Relaxed surfaces of Ir2Mg3 (I4/mmm)

Miller indices refer to the conventional cell with roughly a = 3.1 Å, c = 16.3 Å. A slab's termination, or an adsorbate's site, needn't be the most stable one. Unless it was free, the lattice is the bulk crystal's, which may come from another functional.

A (001) slab (4 Ir and 6 Mg atoms), relaxed in PBEsol:
10
Lattice="3.1712 0 0 0 3.1712 0 0 0 27.9251" pbc="T T F"
Mg 0 0 7.136
Ir 1.586 1.586 8.515
Mg 0 0 10.079
Ir 1.586 1.586 11.649
Mg 0 0 13.016
Mg 1.586 1.586 14.909
Ir 0 0 16.277
Mg 1.586 1.586 17.847
Ir 0 0 19.41
Mg 1.586 1.586 20.789
